Relaxed structures from a DFT study of these cases:
- a 2-atom Ni cluster on hydroxylated α-Al2O3(0001), with 15.3 bridging OH per nm²
- a single Ni adatom on hydroxylated α-Al2O3(0001), with 15.3 bridging OH per nm²
- a 3-atom Ni cluster on hydroxylated α-Al2O3(0001), with 15.3 bridging OH per nm²
- a 4-atom Ni cluster on hydroxylated α-Al2O3(0001), with 15.3 bridging OH per nm²
- a 5-atom Ni cluster on hydroxylated α-Al2O3(0001), with 15.3 bridging OH per nm²
- a 6-atom Ni cluster on hydroxylated α-Al2O3(0001), with 15.3 bridging OH per nm²

They can include metastable forms and reference structures, such as a clean host or a free molecule. Learned potentials proposed many of the starting structures, and made any amorphous part.

A slab (Al49H21Ni2O84, net moment 2 μB), relaxed in r2SCAN+rVV10 with the first 35 atoms held:
156
Lattice="12.5758 0 0 -6.2879 10.891 0 0 0 26" pbc="T T F"
Al 0.001 0 2
Al 8.085 1.556 2
Al 3.594 3.112 2
Al -0.897 4.668 2
Al 7.187 6.224 2
Al 2.696 7.78 2
Al -1.796 9.336 2
O 11.002 0.59 2.137
O 1.299 1.069 2.137
O 3.871 1.453 2.137
O 6.511 2.146 2.137
O 9.383 2.625 2.137
O -0.621 3.009 2.137
O 2.019 3.702 2.137
O 4.892 4.181 2.137
O 7.464 4.565 2.137
O -2.472 5.258 2.137
O 0.401 5.737 2.137
O 2.972 6.121 2.137
O 5.612 6.814 2.137
O -4.091 7.293 2.137
O -1.519 7.677 2.137
O 1.121 8.369 2.137
O 3.994 8.848 2.137
O 6.565 9.233 2.137
O -3.37 9.925 2.137
O -0.498 10.404 2.137
O 2.074 10.788 2.137
Al 5.39 1.038 3.002
Al 0.899 2.594 3.002
Al 8.984 4.149 3.002
Al 4.492 5.705 3.002
Al 0.001 7.261 3.002
Al -4.49 8.817 3.002
Al 3.594 10.373 3.002
Al 2.696 0.519 3.281
Al 10.78 2.074 3.28
Al 6.288 3.631 3.281
Al 1.798 5.187 3.282
Al -2.695 6.743 3.28
Al 5.39 8.299 3.281
Al 0.898 9.855 3.282
O 4.277 0.065 4.28
O 6.789 0.559 4.278
O 9.598 0.933 4.277
O -0.214 1.621 4.279
O 2.298 2.117 4.277
O 5.107 2.489 4.278
O 7.869 3.178 4.282
O 10.382 3.67 4.275
O 0.614 4.047 4.278
O 3.375 4.734 4.282
O 5.89 5.226 4.277
O 8.698 5.601 4.278
O -1.115 6.291 4.282
O 1.397 6.783 4.285
O 4.206 7.155 4.279
O 6.971 7.845 4.278
O -3.089 8.336 4.28
O -0.283 8.71 4.285
O 2.476 9.399 4.283
O 4.992 9.895 4.276
O -4.773 10.267 4.277
Al -0.901 4.668 5.137
Al 7.185 6.222 5.148
Al 8.087 1.555 5.152
Al 3.597 3.11 5.154
Al 2.696 7.778 5.153
Al -1.794 9.336 5.152
Al -6.285 10.888 5.152
Al 5.389 1.039 5.614
Al 0.901 2.588 5.609
Al 8.977 4.149 5.612
Al 4.485 5.705 5.614
Al -0.003 7.262 5.622
Al -4.493 8.819 5.61
Al 3.594 10.376 5.609
O 8.364 0.129 6.457
O 11.189 0.476 6.464
O 1.116 0.959 6.462
O 3.867 1.677 6.46
O 6.697 2.036 6.467
O 9.201 2.521 6.466
O -0.621 3.225 6.454
O 2.198 3.591 6.469
O 4.704 4.074 6.463
O 7.462 4.791 6.468
O -2.294 5.144 6.465
O 0.209 5.635 6.478
O 2.964 6.348 6.472
O 5.793 6.704 6.461
O 8.297 7.19 6.465
O -1.515 7.891 6.486
O 1.295 8.255 6.495
O 3.81 8.743 6.457
O 6.564 9.456 6.458
O -3.181 9.809 6.462
O -0.678 10.298 6.469
Al 2.7 0.516 7.392
Al 10.782 2.061 7.392
Al 6.286 3.628 7.394
Al 1.799 5.179 7.395
Al -2.716 6.743 7.388
Al 5.397 8.303 7.389
Al 0.916 9.873 7.389
Al -0.012 0.02 7.725
Al 8.069 1.591 7.725
Al 3.569 3.128 7.727
Al -0.902 4.641 7.684
Al 7.148 6.241 7.715
Al 2.693 7.819 7.723
Al -1.823 9.347 7.718
O 6.954 0.457 8.618
H 4.808 0.618 8.644
O 9.607 1.101 8.567
O -0.417 1.54 8.621
O 2.435 2 8.595
O 5.111 2.649 8.562
O 7.657 3.106 8.627
O -2.035 3.545 8.608
O 0.623 4.241 8.59
O 3.182 4.661 8.616
O 6.018 5.114 8.597
H 3.955 5.251 8.63
O 8.671 5.797 8.619
O -1.343 6.148 8.602
O 4.225 7.333 8.565
O 6.764 7.768 8.618
O -2.914 8.21 8.629
H 7.515 8.384 8.646
O -0.273 8.956 8.64
O 2.288 9.341 8.605
O 5.141 9.786 8.598
H 3.04 9.956 8.642
O -4.759 10.425 8.558
O -2.217 10.876 8.616
H 0.337 2.152 8.668
H 8.399 3.73 8.684
O 1.608 6.677 8.678
H 7.365 0.181 9.442
H -1.643 3.263 9.44
H 6.377 4.851 9.448
H 2.11 6.326 9.425
H 9.778 1.338 9.478
H 2.759 1.752 9.463
H 5.292 2.855 9.479
H 0.683 4.599 9.485
H -1.731 5.913 9.463
H 8.696 6.224 9.48
H 4.386 7.569 9.479
H -2.515 8.02 9.498
H -0.259 9.463 9.462
H 5.491 9.519 9.451
H -4.566 10.615 9.475
Ni -0.058 7.225 9.796
Ni -0.691 6.981 11.79

A slab (Al49H21Ni2O84, net moment 2 μB), relaxed in r2SCAN+rVV10 with the first 35 atoms held:
156
Lattice="12.5758 0 0 -6.2879 10.891 0 0 0 26" pbc="T T F"
Al 0.001 0 2
Al 8.085 1.556 2
Al 3.594 3.112 2
Al -0.897 4.668 2
Al 7.187 6.224 2
Al 2.696 7.78 2
Al -1.796 9.336 2
O 11.002 0.59 2.137
O 1.299 1.069 2.137
O 3.871 1.453 2.137
O 6.511 2.146 2.137
O 9.383 2.625 2.137
O -0.621 3.009 2.137
O 2.019 3.702 2.137
O 4.892 4.181 2.137
O 7.464 4.565 2.137
O -2.472 5.258 2.137
O 0.401 5.737 2.137
O 2.972 6.121 2.137
O 5.612 6.814 2.137
O -4.091 7.293 2.137
O -1.519 7.677 2.137
O 1.121 8.369 2.137
O 3.994 8.848 2.137
O 6.565 9.233 2.137
O -3.37 9.925 2.137
O -0.498 10.404 2.137
O 2.074 10.788 2.137
Al 5.39 1.038 3.002
Al 0.899 2.594 3.002
Al 8.984 4.149 3.002
Al 4.492 5.705 3.002
Al 0.001 7.261 3.002
Al -4.49 8.817 3.002
Al 3.594 10.373 3.002
Al 2.695 0.519 3.281
Al 10.781 2.075 3.281
Al 6.288 3.631 3.28
Al 1.797 5.187 3.281
Al -2.694 6.743 3.282
Al 5.391 8.298 3.28
Al 0.899 9.853 3.279
O 4.275 0.066 4.281
O 6.788 0.558 4.274
O 9.597 0.935 4.278
O -0.218 1.623 4.283
O 2.296 2.114 4.277
O 5.105 2.489 4.278
O 7.868 3.179 4.282
O 10.38 3.672 4.285
O 0.612 4.043 4.279
O 3.378 4.733 4.279
O 5.894 5.225 4.279
O 8.7 5.599 4.285
O -1.118 6.287 4.284
O 1.399 6.782 4.276
O 4.21 7.155 4.277
O 6.971 7.845 4.28
O -3.092 8.339 4.278
O -0.282 8.712 4.277
O 2.48 9.4 4.279
O 4.992 9.896 4.278
O -4.774 10.268 4.278
Al 8.082 1.556 5.137
Al 3.592 3.11 5.149
Al -0.897 4.666 5.153
Al 7.189 6.224 5.152
Al 2.697 7.777 5.152
Al -1.794 9.334 5.152
Al -6.285 10.89 5.153
Al 5.384 1.037 5.612
Al 0.892 2.594 5.614
Al 8.98 4.15 5.622
Al 4.49 5.707 5.609
Al 0.001 7.264 5.609
Al -4.492 8.819 5.614
Al 3.596 10.367 5.608
O 8.361 0.112 6.453
O 11.181 0.479 6.469
O 1.11 0.962 6.463
O 3.868 1.679 6.466
O 6.69 2.032 6.462
O 9.194 2.523 6.476
O -0.63 3.237 6.473
O 2.2 3.592 6.462
O 4.703 4.077 6.464
O 7.468 4.781 6.485
O -2.299 5.143 6.498
O 0.217 5.631 6.458
O 2.972 6.344 6.458
O 5.801 6.698 6.461
O 8.305 7.187 6.469
O -1.517 7.908 6.457
O 1.308 8.256 6.464
O 3.811 8.739 6.461
O 6.561 9.456 6.46
O -3.185 9.816 6.467
O -0.68 10.3 6.465
Al 2.692 0.517 7.393
Al 10.78 2.067 7.393
Al 6.267 3.63 7.389
Al 1.805 5.191 7.389
Al -2.677 6.763 7.388
Al 5.394 8.295 7.392
Al 0.901 9.84 7.394
Al 12.551 0.017 7.726
Al 8.079 1.53 7.684
Al 3.556 3.13 7.717
Al -0.9 4.707 7.723
Al 7.159 6.234 7.718
Al 2.683 7.799 7.725
Al -1.812 9.372 7.725
O 6.946 0.433 8.606
O 9.605 1.13 8.588
O -0.411 1.55 8.616
O 2.425 2.002 8.598
H 0.363 2.139 8.629
O 5.08 2.679 8.612
O 7.643 3.04 8.589
O 0.633 4.222 8.565
O 3.171 4.656 8.619
O 6.066 5.098 8.627
H 3.925 5.268 8.648
O 8.709 5.85 8.646
O -1.304 6.23 8.606
O 1.549 6.673 8.599
H -0.551 6.844 8.642
O 4.223 7.314 8.558
O 6.766 7.764 8.616
O -2.924 8.237 8.62
H 7.501 8.399 8.642
O -0.275 8.881 8.568
O 2.278 9.318 8.622
O 5.131 9.779 8.596
O -4.771 10.429 8.563
O -2.224 10.887 8.626
H 4.806 0.621 8.678
O -1.983 3.567 8.686
H 3.031 9.932 8.668
H 7.33 0.162 9.444
H 2.787 1.738 9.448
H -1.467 3.203 9.417
H 1.903 6.406 9.45
H 8.712 6.385 9.448
H -2.501 7.957 9.438
H 9.665 1.485 9.484
H 7.291 2.84 9.479
H 5.128 3.077 9.486
H 0.796 4.46 9.478
H 6.456 4.904 9.499
H 4.415 7.506 9.475
H -0.103 9.123 9.477
H 5.459 9.528 9.461
H -4.592 10.642 9.479
Ni 8.92 4.12 9.792
Ni 8.152 3.826 11.737

A slab (Al49H21Ni2O84, net moment 2 μB), relaxed in PBEsol with the first 35 atoms held:
156
Lattice="12.5758 0 0 -6.2879 10.891 0 0 0 26" pbc="T T F"
Al 0.001 0 2
Al 8.085 1.556 2
Al 3.594 3.112 2
Al -0.897 4.668 2
Al 7.187 6.224 2
Al 2.696 7.78 2
Al -1.796 9.336 2
O 11.002 0.59 2.137
O 1.299 1.069 2.137
O 3.871 1.453 2.137
O 6.511 2.146 2.137
O 9.383 2.625 2.137
O -0.621 3.009 2.137
O 2.019 3.702 2.137
O 4.892 4.181 2.137
O 7.464 4.565 2.137
O -2.472 5.258 2.137
O 0.401 5.737 2.137
O 2.972 6.121 2.137
O 5.612 6.814 2.137
O -4.091 7.293 2.137
O -1.519 7.677 2.137
O 1.121 8.369 2.137
O 3.994 8.848 2.137
O 6.565 9.233 2.137
O -3.37 9.925 2.137
O -0.498 10.404 2.137
O 2.074 10.788 2.137
Al 5.39 1.038 3.002
Al 0.899 2.594 3.002
Al 8.984 4.149 3.002
Al 4.492 5.705 3.002
Al 0.001 7.261 3.002
Al -4.49 8.817 3.002
Al 3.594 10.373 3.002
Al 2.697 0.52 3.294
Al 10.778 2.075 3.292
Al 6.289 3.629 3.293
Al 1.799 5.186 3.293
Al -2.694 6.745 3.292
Al 5.389 8.298 3.291
Al 0.899 9.854 3.293
O 4.277 0.067 4.288
O 6.79 0.555 4.288
O 9.597 0.933 4.289
O -0.221 1.628 4.292
O 2.295 2.112 4.287
O 5.112 2.487 4.288
O 7.867 3.181 4.289
O 10.379 3.672 4.29
O 0.616 4.044 4.287
O 3.381 4.731 4.291
O 5.893 5.223 4.288
O 8.701 5.601 4.288
O -1.117 6.292 4.29
O 1.399 6.779 4.283
O 4.214 7.154 4.289
O 6.97 7.852 4.29
O -3.095 8.337 4.289
O -0.278 8.712 4.287
O 2.479 9.399 4.288
O 4.99 9.893 4.29
O -4.777 10.269 4.288
Al -0.002 0.004 5.163
Al 8.08 1.558 5.17
Al 3.6 3.104 5.168
Al -0.898 4.671 5.161
Al 7.189 6.226 5.154
Al 2.697 7.772 5.162
Al -1.793 9.338 5.17
Al 5.392 1.032 5.631
Al 0.894 2.598 5.623
Al 8.98 4.15 5.621
Al 4.5 5.693 5.628
Al 0.002 7.262 5.619
Al -4.491 8.825 5.623
Al 3.587 10.374 5.618
O 8.362 0.096 6.485
O 11.177 0.488 6.486
O 1.111 0.964 6.478
O 3.871 1.673 6.481
O 6.701 2.015 6.493
O 9.185 2.521 6.482
O -0.635 3.253 6.483
O 2.207 3.581 6.484
O 4.72 4.066 6.492
O 7.469 4.775 6.496
O -2.298 5.165 6.496
O 0.228 5.628 6.472
O 2.975 6.331 6.474
O 5.815 6.707 6.471
O 8.297 7.181 6.487
O -1.516 7.915 6.469
O 1.312 8.238 6.486
O 3.799 8.739 6.482
O 6.551 9.463 6.487
O -3.184 9.824 6.475
O -0.678 10.293 6.492
Al 2.697 0.517 7.416
Al 10.763 2.109 7.4
Al 6.305 3.604 7.446
Al 1.81 5.164 7.41
Al -2.665 6.793 7.406
Al 5.371 8.308 7.369
Al 0.906 9.818 7.422
Al -0.021 0.066 7.747
Al -0.891 4.725 7.74
Al 7.186 6.213 7.723
Al 8.073 1.507 7.758
Al 3.581 3.117 7.755
Al 2.674 7.745 7.755
Al -1.813 9.368 7.769
H 7.585 8.465 8.549
O 6.948 0.378 8.645
O -0.432 1.609 8.623
O 2.429 1.995 8.628
O 5.116 2.628 8.608
O 10.429 3.671 8.62
O 0.619 4.181 8.595
O 6.053 5.119 8.632
H 3.97 5.247 8.649
O -1.301 6.245 8.623
O 1.556 6.621 8.648
O 4.261 7.334 8.559
O 6.81 7.832 8.615
O -3.004 8.25 8.567
O -0.274 8.831 8.591
O 5.061 9.858 8.642
O -4.786 10.424 8.582
H 4.817 0.638 8.69
O 9.634 1.236 8.655
H 0.331 2.236 8.657
O 7.618 2.999 8.686
O 3.187 4.647 8.653
H 9.233 4.921 8.661
O 8.753 5.798 8.685
H -0.574 6.911 8.681
O 2.271 9.256 8.677
H 3.133 9.721 8.699
O -2.223 10.889 8.664
H 10.087 0.408 8.904
H 8.454 3.459 8.877
H 7.351 0.12 9.49
H 2.81 1.69 9.468
H 5.311 2.908 9.514
H -1.884 3.283 9.474
H 0.777 4.459 9.508
H 1.975 6.321 9.471
H 4.568 7.303 9.491
H -2.986 7.942 9.504
H -0.118 9.072 9.515
H 5.408 9.562 9.509
H -4.601 10.559 9.522
H 6.39 5.043 9.554
Ni 8.428 6.26 10.533
Ni 6.673 7.567 10.55

A slab (Al49H21Ni2O84, net moment 2 μB), relaxed in rev-vdW-DF2 with the first 35 atoms held:
156
Lattice="12.5758 0 0 -6.2879 10.891 0 0 0 26" pbc="T T F"
Al 0.001 0 2
Al 8.085 1.556 2
Al 3.594 3.112 2
Al -0.897 4.668 2
Al 7.187 6.224 2
Al 2.696 7.78 2
Al -1.796 9.336 2
O 11.002 0.59 2.137
O 1.299 1.069 2.137
O 3.871 1.453 2.137
O 6.511 2.146 2.137
O 9.383 2.625 2.137
O -0.621 3.009 2.137
O 2.019 3.702 2.137
O 4.892 4.181 2.137
O 7.464 4.565 2.137
O -2.472 5.258 2.137
O 0.401 5.737 2.137
O 2.972 6.121 2.137
O 5.612 6.814 2.137
O -4.091 7.293 2.137
O -1.519 7.677 2.137
O 1.121 8.369 2.137
O 3.994 8.848 2.137
O 6.565 9.233 2.137
O -3.37 9.925 2.137
O -0.498 10.404 2.137
O 2.074 10.788 2.137
Al 5.39 1.038 3.002
Al 0.899 2.594 3.002
Al 8.984 4.149 3.002
Al 4.492 5.705 3.002
Al 0.001 7.261 3.002
Al -4.49 8.817 3.002
Al 3.594 10.373 3.002
Al 2.696 0.52 3.302
Al 10.778 2.075 3.301
Al 6.289 3.629 3.301
Al 1.798 5.186 3.3
Al -2.694 6.745 3.299
Al 5.39 8.299 3.299
Al 0.899 9.854 3.301
O 4.276 0.067 4.298
O 6.791 0.556 4.3
O 9.597 0.935 4.301
O -0.222 1.625 4.302
O 2.296 2.112 4.296
O 5.111 2.489 4.299
O 7.866 3.179 4.302
O 10.38 3.671 4.3
O 0.615 4.045 4.296
O 3.379 4.73 4.3
O 5.894 5.223 4.298
O 8.7 5.602 4.298
O -1.117 6.29 4.299
O 1.401 6.779 4.293
O 4.213 7.156 4.299
O 6.969 7.849 4.299
O -3.093 8.337 4.298
O -0.28 8.713 4.296
O 2.478 9.399 4.299
O 4.991 9.893 4.301
O -4.778 10.269 4.299
Al -0.003 0.003 5.18
Al 8.082 1.557 5.188
Al 3.598 3.105 5.182
Al -0.898 4.669 5.176
Al 7.188 6.225 5.167
Al 2.696 7.774 5.176
Al -1.793 9.338 5.182
Al 5.392 1.035 5.649
Al 0.894 2.596 5.64
Al 8.979 4.148 5.638
Al 4.496 5.695 5.643
Al 0.002 7.262 5.635
Al -4.492 8.824 5.639
Al 3.588 10.375 5.637
O 8.363 0.1 6.511
O 11.176 0.488 6.514
O 1.111 0.962 6.499
O 3.867 1.672 6.502
O 6.699 2.023 6.519
O 9.188 2.522 6.51
O -0.631 3.248 6.503
O 2.203 3.586 6.502
O 4.716 4.069 6.51
O 7.465 4.773 6.517
O -2.299 5.164 6.513
O 0.227 5.63 6.493
O 2.973 6.332 6.496
O 5.809 6.709 6.496
O 8.297 7.183 6.506
O -1.516 7.911 6.488
O 1.309 8.244 6.505
O 3.803 8.741 6.506
O 6.553 9.456 6.513
O -3.185 9.824 6.495
O -0.677 10.295 6.51
Al 2.697 0.516 7.442
Al 10.768 2.11 7.437
Al 1.808 5.169 7.438
Al -2.666 6.788 7.428
Al 5.373 8.305 7.407
Al 0.904 9.824 7.448
Al 6.291 3.609 7.47
Al 7.183 6.215 7.745
Al -0.019 0.056 7.775
Al 8.075 1.521 7.79
Al 3.57 3.12 7.78
Al -0.89 4.72 7.769
Al 2.672 7.753 7.776
Al -1.813 9.367 7.79
O 5.098 2.632 8.636
O 10.456 3.658 8.646
O 0.624 4.187 8.624
H 9.173 4.899 8.638
O 4.25 7.33 8.598
O -2.996 8.246 8.6
H 7.584 8.44 8.604
O -0.276 8.839 8.621
O -4.782 10.421 8.614
O 6.941 0.39 8.668
H 4.817 0.629 8.729
O 9.626 1.247 8.698
O -0.425 1.593 8.661
O 2.417 1.998 8.655
H 0.34 2.21 8.705
O 7.591 2.998 8.728
O 3.182 4.65 8.684
O 6.045 5.124 8.654
H 3.959 5.252 8.696
O 8.746 5.792 8.698
O -1.301 6.24 8.656
O 1.543 6.637 8.669
H -0.568 6.892 8.721
O 6.813 7.81 8.667
O 2.271 9.262 8.706
H 3.118 9.745 8.73
O 5.078 9.842 8.678
O -2.222 10.885 8.692
H 10.058 0.436 9.014
H 8.35 3.473 9.091
H 7.297 0.155 9.54
H 2.762 1.722 9.518
H -1.864 3.299 9.514
H 0.783 4.436 9.546
H 1.914 6.367 9.524
H 4.488 7.353 9.545
H -2.92 7.96 9.537
H 5.292 2.882 9.55
H 6.34 5.029 9.585
H -0.124 9.061 9.551
H 5.417 9.569 9.552
H -4.595 10.551 9.556
Ni 8.544 6.201 10.62
Ni 6.746 7.511 10.658

A slab (Al49H21Ni2O84, net moment 2 μB), relaxed in PBEsol with the first 35 atoms held:
156
Lattice="12.5758 0 0 -6.2879 10.891 0 0 0 26" pbc="T T F"
Al 0.001 0 2
Al 8.085 1.556 2
Al 3.594 3.112 2
Al -0.897 4.668 2
Al 7.187 6.224 2
Al 2.696 7.78 2
Al -1.796 9.336 2
O 11.002 0.59 2.137
O 1.299 1.069 2.137
O 3.871 1.453 2.137
O 6.511 2.146 2.137
O 9.383 2.625 2.137
O -0.621 3.009 2.137
O 2.019 3.702 2.137
O 4.892 4.181 2.137
O 7.464 4.565 2.137
O -2.472 5.258 2.137
O 0.401 5.737 2.137
O 2.972 6.121 2.137
O 5.612 6.814 2.137
O -4.091 7.293 2.137
O -1.519 7.677 2.137
O 1.121 8.369 2.137
O 3.994 8.848 2.137
O 6.565 9.233 2.137
O -3.37 9.925 2.137
O -0.498 10.404 2.137
O 2.074 10.788 2.137
Al 5.39 1.038 3.002
Al 0.899 2.594 3.002
Al 8.984 4.149 3.002
Al 4.492 5.705 3.002
Al 0.001 7.261 3.002
Al -4.49 8.817 3.002
Al 3.594 10.373 3.002
Al 2.696 0.519 3.293
Al 10.78 2.074 3.291
Al 6.289 3.631 3.293
Al 1.798 5.187 3.294
Al -2.695 6.743 3.292
Al 5.39 8.298 3.293
Al 0.898 9.855 3.294
O 4.276 0.067 4.29
O 6.788 0.558 4.287
O 9.601 0.933 4.286
O -0.215 1.622 4.288
O 2.297 2.115 4.287
O 5.109 2.489 4.287
O 7.867 3.18 4.291
O 10.38 3.668 4.283
O 0.617 4.046 4.287
O 3.373 4.736 4.293
O 5.887 5.224 4.287
O 8.7 5.6 4.287
O -1.116 6.293 4.291
O 1.396 6.782 4.295
O 4.207 7.155 4.289
O 6.97 7.846 4.288
O -3.09 8.335 4.289
O -0.28 8.711 4.295
O 2.474 9.401 4.293
O 4.991 9.892 4.285
O -4.77 10.267 4.285
Al -0.901 4.668 5.149
Al 8.087 1.555 5.165
Al 3.597 3.11 5.167
Al 7.185 6.222 5.163
Al 2.695 7.778 5.167
Al -1.793 9.335 5.166
Al -6.284 10.887 5.164
Al 5.388 1.039 5.627
Al 0.901 2.587 5.62
Al 8.976 4.149 5.624
Al 4.484 5.707 5.626
Al -0.004 7.262 5.635
Al -4.492 8.817 5.622
Al 3.594 10.376 5.621
O 8.365 0.131 6.473
O 11.191 0.475 6.483
O 1.117 0.958 6.479
O 3.866 1.679 6.478
O 6.696 2.037 6.487
O 9.201 2.52 6.483
O -0.622 3.222 6.47
O 2.196 3.591 6.491
O 4.701 4.074 6.483
O 7.46 4.792 6.484
O -2.292 5.143 6.48
O 0.21 5.633 6.493
O 2.961 6.351 6.494
O 5.793 6.704 6.481
O 8.296 7.188 6.484
O -1.517 7.894 6.503
O 1.295 8.256 6.518
O 3.811 8.743 6.475
O 6.565 9.457 6.474
O -3.181 9.809 6.48
O -0.679 10.298 6.488
Al 2.7 0.515 7.41
Al 10.783 2.058 7.412
Al 6.284 3.63 7.413
Al 1.793 5.181 7.413
Al -2.716 6.74 7.417
Al 5.399 8.303 7.408
Al 0.918 9.879 7.407
Al -0.91 4.635 7.709
Al 7.148 6.243 7.748
Al -1.827 9.343 7.748
Al -0.012 0.02 7.752
Al 8.069 1.597 7.753
Al 3.564 3.131 7.755
Al 2.693 7.824 7.752
O 9.61 1.083 8.595
O 2.426 1.997 8.63
O 5.111 2.633 8.591
O 10.531 3.532 8.638
O 0.623 4.236 8.623
O 3.186 4.676 8.649
O 6.008 5.11 8.633
H 3.979 5.267 8.646
O 8.673 5.777 8.645
O -1.336 6.148 8.614
O 4.23 7.319 8.593
O 2.298 9.355 8.639
O 5.138 9.781 8.635
O -4.754 10.407 8.583
O -2.213 10.886 8.646
O 6.954 0.457 8.657
H 4.82 0.643 8.658
O -0.41 1.546 8.654
H 0.361 2.162 8.69
O 7.659 3.119 8.658
H 8.411 3.757 8.702
O 1.607 6.682 8.732
O 6.768 7.779 8.651
O -2.912 8.202 8.672
H 7.536 8.4 8.667
O -0.262 8.959 8.672
H 3.064 9.979 8.659
H 7.428 0.138 9.445
H 2.164 6.278 9.427
H 9.785 1.364 9.504
H 2.809 1.71 9.475
H 5.294 2.884 9.507
H -1.606 3.231 9.452
H 0.663 4.652 9.505
H 6.424 4.817 9.46
H -1.685 5.989 9.54
H 8.745 6.206 9.517
H 4.395 7.594 9.505
H -2.483 7.983 9.544
H -0.27 9.508 9.478
H 5.55 9.475 9.459
H -4.556 10.63 9.503
Ni -0.074 7.235 9.802
Ni -1.167 6.985 11.595

A slab (Al49H21Ni2O84, net moment 2 μB), relaxed in rev-vdW-DF2 with the first 35 atoms held:
156
Lattice="12.5758 0 0 -6.2879 10.891 0 0 0 26" pbc="T T F"
Al 0.001 0 2
Al 8.085 1.556 2
Al 3.594 3.112 2
Al -0.897 4.668 2
Al 7.187 6.224 2
Al 2.696 7.78 2
Al -1.796 9.336 2
O 11.002 0.59 2.137
O 1.299 1.069 2.137
O 3.871 1.453 2.137
O 6.511 2.146 2.137
O 9.383 2.625 2.137
O -0.621 3.009 2.137
O 2.019 3.702 2.137
O 4.892 4.181 2.137
O 7.464 4.565 2.137
O -2.472 5.258 2.137
O 0.401 5.737 2.137
O 2.972 6.121 2.137
O 5.612 6.814 2.137
O -4.091 7.293 2.137
O -1.519 7.677 2.137
O 1.121 8.369 2.137
O 3.994 8.848 2.137
O 6.565 9.233 2.137
O -3.37 9.925 2.137
O -0.498 10.404 2.137
O 2.074 10.788 2.137
Al 5.39 1.038 3.002
Al 0.899 2.594 3.002
Al 8.984 4.149 3.002
Al 4.492 5.705 3.002
Al 0.001 7.261 3.002
Al -4.49 8.817 3.002
Al 3.594 10.373 3.002
Al 2.696 0.519 3.3
Al 10.78 2.074 3.299
Al 6.289 3.631 3.301
Al 1.798 5.187 3.302
Al -2.695 6.743 3.3
Al 5.39 8.298 3.301
Al 0.898 9.855 3.302
O 4.275 0.066 4.299
O 6.789 0.558 4.296
O 9.6 0.934 4.296
O -0.216 1.621 4.298
O 2.298 2.115 4.296
O 5.109 2.49 4.297
O 7.867 3.179 4.301
O 10.382 3.668 4.293
O 0.616 4.048 4.297
O 3.373 4.735 4.302
O 5.889 5.224 4.296
O 8.7 5.602 4.297
O -1.117 6.292 4.302
O 1.397 6.781 4.305
O 4.207 7.156 4.299
O 6.969 7.845 4.298
O -3.089 8.334 4.299
O -0.281 8.712 4.305
O 2.473 9.4 4.303
O 4.992 9.892 4.295
O -4.772 10.268 4.296
Al 8.087 1.555 5.179
Al 3.597 3.11 5.181
Al -0.901 4.668 5.164
Al 7.185 6.222 5.176
Al 2.696 7.778 5.182
Al -1.794 9.336 5.179
Al -6.285 10.888 5.179
Al 5.389 1.039 5.643
Al 0.901 2.588 5.637
Al 8.976 4.149 5.641
Al 4.485 5.706 5.642
Al -4.493 8.818 5.638
Al 3.594 10.376 5.638
Al -0.004 7.263 5.652
O 8.364 0.128 6.496
O 11.189 0.478 6.503
O 1.119 0.959 6.5
O 3.866 1.676 6.499
O 6.696 2.038 6.507
O 9.203 2.521 6.504
O -0.623 3.223 6.492
O 2.197 3.592 6.508
O 4.704 4.074 6.503
O 7.459 4.79 6.506
O -2.294 5.146 6.503
O 0.211 5.635 6.517
O 2.962 6.348 6.513
O 5.792 6.706 6.5
O 8.298 7.188 6.504
O -1.516 7.891 6.526
O 1.294 8.256 6.538
O 3.812 8.743 6.497
O 6.564 9.455 6.496
O -3.182 9.81 6.499
O -0.676 10.298 6.507
Al 2.701 0.514 7.438
Al 10.783 2.06 7.439
Al 6.285 3.629 7.44
Al 1.797 5.181 7.439
Al -2.715 6.741 7.441
Al 5.398 8.303 7.436
Al 0.916 9.876 7.436
Al -0.906 4.641 7.736
Al -0.012 0.021 7.778
Al 8.069 1.595 7.778
Al 3.566 3.129 7.78
Al 7.147 6.242 7.771
Al 2.691 7.821 7.778
Al -1.824 9.344 7.771
O 9.609 1.087 8.625
O 5.112 2.635 8.621
O 0.627 4.225 8.644
O 4.228 7.321 8.624
O -4.756 10.411 8.615
O 6.947 0.463 8.682
H 4.821 0.634 8.701
O -0.41 1.546 8.683
O 2.424 2.001 8.657
H 0.354 2.164 8.728
O 7.661 3.115 8.688
O 10.528 3.543 8.666
H 8.412 3.749 8.743
O 3.188 4.669 8.679
O 6.004 5.115 8.659
H 3.976 5.26 8.689
O 8.672 5.778 8.675
O -1.335 6.152 8.66
O 6.769 7.774 8.681
O -2.927 8.212 8.688
H 7.533 8.394 8.709
O -0.268 8.955 8.703
O 2.296 9.35 8.669
O 5.131 9.787 8.66
H 3.059 9.971 8.7
O -2.212 10.882 8.676
O 1.603 6.679 8.755
H 7.381 0.176 9.504
H 9.782 1.34 9.543
H 2.769 1.74 9.525
H 5.292 2.859 9.544
H -1.649 3.259 9.505
H 0.694 4.587 9.547
H 6.379 4.846 9.513
H -1.717 5.943 9.548
H 2.146 6.299 9.472
H 4.392 7.572 9.544
H -0.271 9.499 9.512
H 5.5 9.511 9.514
H -4.563 10.616 9.54
H 8.717 6.186 9.557
H -2.537 8.015 9.572
Ni -0.064 7.236 9.916
Ni -1.074 6.989 11.776
